Relaxed crystal structures

KCuZrSe3 (Cmcm), relaxed in HSE06:
{"group": "Cmcm", "cell": {"a": 3.896, "b": 14.859, "c": 10.203}, "sites": [["K", "4c", 0, 0.2514, 0.25], ["Zr", "4a", 0, 0, 0], ["Cu", "4c", 0, 0.5323, 0.25], ["Se", "4c", 0, 0.9328, 0.25], ["Se", "8f", 0, 0.3784, 0.5521]]}

KCuSnSe3 (P2221), relaxed in HSE06:
{"group": "P222_1", "cell": {"a": 5.725, "b": 9.922, "c": 5.725}, "sites": [["K", "2a", 0.2573, 0, 0], ["Cu", "2c", 0, 0.337, 0.25], ["Sn", "2d", 0.5, 0.6526, 0.25], ["Se", "2b", 0.2243, 0.5, 0], ["Se", "4e", 0.2477, 0.2004, 0.5024]]}

LiCuSnSe3 (Cm), relaxed in HSE06:
{"group": "Cm", "cell": {"a": 13.656, "b": 4.107, "c": 5.821, "beta": 115.34}, "sites": [["Sn", "2a", 0, 0, 0], ["Cu", "2a", 0.3305, 0, 0.3678], ["Li", "2a", 0.6719, 0, 0.7066], ["Se", "2a", 0.9939, 0.5, 0.2766], ["Se", "2a", 0.3318, 0.5, 0.5896], ["Se", "2a", 0.6738, 0.5, 0.9553]]}

CuHgAlSe3 (Cm), relaxed in HSE06:
{"group": "Cm", "cell": {"a": 13.551, "b": 4.059, "c": 5.855, "beta": 115.54}, "sites": [["Al", "2a", 0, 0, 0], ["Cu", "2a", 0.3421, 0, 0.366], ["Hg", "2a", 0.6761, 0, 0.6861], ["Se", "2a", 0.9934, 0.5, 0.234], ["Se", "2a", 0.3494, 0.5, 0.5963], ["Se", "2a", 0.6706, 0.5, 0.9743]]}

CuHgAlS3 (Pmm2), relaxed in HSE06:
{"group": "Pmm2", "cell": {"a": 11.697, "b": 3.844, "c": 5.608}, "sites": [["Cu", "1a", 0, 0, 0], ["Cu", "1d", 0.5, 0.5, 0.4908], ["Hg", "2f", 0.1604, 0.5, 0.4889], ["Al", "2e", 0.3434, 0, 0.9789], ["S", "1b", 0, 0.5, 0.2128], ["S", "2e", 0.177, 0, 0.7833], ["S", "2f", 0.3485, 0.5, 0.2105], ["S", "1c", 0.5, 0, 0.7342]]}

NaCuHfSe3 (Cmcm), relaxed in HSE06:
{"group": "Cmcm", "cell": {"a": 3.825, "b": 13.691, "c": 10.137}, "sites": [["Na", "4c", 0, 0.2453, 0.25], ["Hf", "4a", 0, 0, 0], ["Cu", "4c", 0, 0.531, 0.25], ["Se", "4c", 0, 0.9208, 0.25], ["Se", "8f", 0, 0.3686, 0.555]]}

BaCuSbSe3 (Cmcm), relaxed in HSE06:
{"group": "Cmcm", "cell": {"a": 4.208, "b": 13.849, "c": 10.71}, "sites": [["Ba", "4c", 0, 0.2533, 0.25], ["Sb", "4a", 0, 0, 0], ["Cu", "4c", 0, 0.5341, 0.25], ["Se", "4c", 0, 0.9323, 0.25], ["Se", "8f", 0, 0.3644, 0.5579]]}

BaCuSbSe3 (Cc), relaxed in HSE06:
{"group": "Cc", "cell": {"a": 4.318, "b": 13.677, "c": 10.824, "beta": 89.39}, "sites": [["Ba", "4a", 0, 0.2534, 0.25], ["Sb", "4a", 0.0868, 0.9952, 0.0113], ["Cu", "4a", 0.0183, 0.5353, 0.255], ["Se", "4a", 1.0064, 0.9345, 0.2452], ["Se", "4a", 0.988, 0.3626, 0.5632], ["Se", "4a", 0.9922, 0.3597, 0.9436]]}

BaCuSbSe3 (P21/m), relaxed in HSE06:
{"group": "P2_1/m", "cell": {"a": 8.859, "b": 4.173, "c": 9.18, "beta": 105.04}, "sites": [["Ba", "2e", 0.1875, 0.25, 0.2472], ["Cu", "2e", 0.0759, 0.25, 0.5839], ["Sb", "2e", 0.6689, 0.25, 0.1547], ["Se", "2e", 0.1144, 0.25, 0.8684], ["Se", "2e", 0.5532, 0.25, 0.8336], ["Se", "2e", 0.7867, 0.25, 0.4751]]}

BaCuSbSe3 (P21/m), relaxed in HSE06:
{"group": "P2_1/m", "cell": {"a": 9.254, "b": 4.167, "c": 8.737, "beta": 101.42}, "sites": [["Ba", "2e", 0.7554, 0.25, 0.3272], ["Sb", "2e", 0.839, 0.25, 0.8322], ["Cu", "2e", 0.5679, 0.75, 0.9569], ["Se", "2e", 0.8443, 0.75, 0.0706], ["Se", "2e", 0.8652, 0.75, 0.621], ["Se", "2e", 0.5259, 0.25, 0.7915]]}
